Relaxed point defects in KMg2Te2H (P4/mmm)

Each is one defect in a periodic cell, named by the atoms that it adds and removes. Nearby atoms may have rearranged, and its site needn't be the most stable one. Unless it was free, the lattice is the bulk crystal's, which may come from another functional.

Sb in place of one Te atom (H8K8Mg16SbTe15, charge -1), loosely relaxed in r2SCAN+rVV10:
48
Lattice="0 8.6491 -8.1359 8.6491 0 -8.1359 -8.6491 0 -8.1359" pbc="T T T"
K 0.013 4.314 -20.309
Te -2.163 6.484 -18.25
Te 2.166 6.477 -18.239
Mg -2.151 4.32 -16.288
H -0.054 4.375 -16.288
Mg -4.326 6.493 -16.287
Mg 0.005 6.471 -16.286
Mg 4.326 6.473 -16.286
H -4.268 8.595 -16.285
Mg -2.164 8.645 -16.285
H -0.003 8.642 -16.288
Mg 2.164 8.643 -16.28
H 4.331 8.643 -16.29
Mg 6.494 8.645 -16.286
Mg 0.04 2.155 -16.208
Mg 2.165 4.281 -16.213
Te -2.21 2.159 -14.308
Sb 2.162 2.162 -14.299
Te -6.487 6.436 -14.302
Te -2.163 6.483 -14.324
Te 2.166 6.534 -14.305
Te 6.488 6.485 -14.315
K 0.033 0.029 -12.269
K 0.035 4.29 -12.266
K 4.293 4.292 -12.268
K -4.333 0.004 -12.176
K -4.333 4.313 -12.182
Te -6.485 2.157 -10.15
Te -2.165 2.16 -10.095
Te 2.164 2.16 -10.081
Te 6.495 2.158 -10.099
Te -2.157 6.486 -10.12
Te 2.163 6.491 -10.107
Mg -2.17 4.324 -8.151
H -0.003 4.325 -8.154
H 4.331 4.325 -8.157
Mg -6.483 0.035 -8.072
Mg -4.362 2.153 -8.072
Mg 0 2.162 -8.144
Mg 4.328 2.161 -8.145
Mg 2.162 4.328 -8.146
H -4.268 4.378 -8.147
Mg 0.003 6.495 -8.149
H -0.054 8.593 -8.146
Te -2.113 2.162 -6.174
Te 2.164 2.163 -6.204
K -4.357 0.029 -4.132
K 0.013 0.004 -4.047

Sb in place of one Te atom (H8K8Mg16SbTe15, charge +1), loosely relaxed in r2SCAN+rVV10:
48
Lattice="0 8.6491 -8.1359 8.6491 0 -8.1359 -8.6491 0 -8.1359" pbc="T T T"
K -0.035 4.359 -20.317
K -4.289 8.615 -20.317
K -0.074 8.576 -20.349
Te 2.164 6.423 -18.221
Te -2.162 6.487 -18.237
Mg 2.163 8.621 -16.365
Mg -2.17 4.348 -16.264
Mg -4.3 6.48 -16.264
Mg -0.023 6.495 -16.263
Mg 4.349 6.496 -16.259
Mg -2.154 8.626 -16.263
Mg 6.479 8.626 -16.259
H -0.055 4.38 -16.177
H 4.38 4.379 -16.173
H -4.269 8.595 -16.177
H 8.594 8.595 -16.172
Mg -0.141 2.162 -16.089
Mg 2.164 4.466 -16.089
Mg -6.487 8.509 -16.089
Sb 2.162 2.162 -14.377
Te -2.286 2.162 -14.27
Te -6.488 6.363 -14.27
Te -2.162 6.487 -14.293
Te 6.487 6.487 -14.288
Te 2.164 6.611 -14.27
K -4.285 4.364 -12.187
K -0.078 4.403 -12.223
K 4.399 4.399 -12.212
K -4.246 8.572 -12.222
K -0.039 8.611 -12.187
Te 2.163 2.163 -10.286
Te -2.226 2.162 -10.087
Te 6.551 2.162 -10.086
Te -2.162 6.487 -10.096
Te 2.164 6.552 -10.087
Te -6.487 2.163 -9.653
H 0.01 0.01 -8.22
H 4.317 0.009 -8.213
Mg -0.028 2.163 -8.231
Mg 4.354 2.162 -8.23
H 0.009 4.317 -8.215
H 4.316 4.316 -8.221
Mg 2.162 4.354 -8.231
Mg -2.153 4.348 -8.124
Mg -0.023 6.479 -8.124
Mg -4.183 2.163 -7.953
Te 2.163 2.163 -6.322
Te -2.037 2.165 -6.135

Sb in place of one Te atom (H8K8Mg16SbTe15, atomic moments summing to 0.5 μB), loosely relaxed in r2SCAN+rVV10:
48
Lattice="0 8.6491 -8.1359 8.6491 0 -8.1359 -8.6491 0 -8.1359" pbc="T T T"
K -0.019 8.627 -20.386
K -0.009 4.333 -20.323
K -4.311 8.635 -20.324
Te -2.161 6.484 -18.249
Te 2.164 6.476 -18.241
Mg -2.161 4.33 -16.286
H -0.048 4.372 -16.267
H 4.376 4.372 -16.264
Mg -4.314 6.483 -16.286
Mg -0.007 6.484 -16.285
Mg 4.335 6.485 -16.285
H -4.273 8.598 -16.267
Mg -2.157 8.638 -16.285
H 0.003 8.648 -16.306
Mg 2.164 8.637 -16.302
H 4.326 8.647 -16.304
Mg 6.486 8.637 -16.284
H 8.601 8.597 -16.262
Mg -0.049 2.158 -16.201
Mg 2.165 4.372 -16.202
Mg -6.485 8.596 -16.2
Sb 2.164 2.16 -14.385
Te -2.226 2.158 -14.303
Te -6.488 6.418 -14.302
Te -2.161 6.485 -14.324
Te 2.165 6.549 -14.303
Te 6.487 6.484 -14.318
K -0.019 4.342 -12.252
K -4.302 8.625 -12.252
K -4.308 4.335 -12.192
K 4.346 4.342 -12.249
K -0.013 8.631 -12.194
Te 2.164 2.159 -10.16
Te -2.168 2.159 -10.105
Te 6.497 2.159 -10.106
Te -2.16 6.484 -10.115
Te 2.164 6.492 -10.105
Te -6.485 2.159 -9.983
Mg -0.007 2.161 -8.167
Mg 4.335 2.16 -8.167
H 0.003 4.321 -8.168
Mg 2.163 4.331 -8.167
H 4.325 4.32 -8.172
Mg -4.272 2.157 -8.065
Mg -2.16 4.331 -8.149
Mg -0.008 6.483 -8.148
Te -2.095 2.163 -6.167
Te 2.164 2.161 -6.201
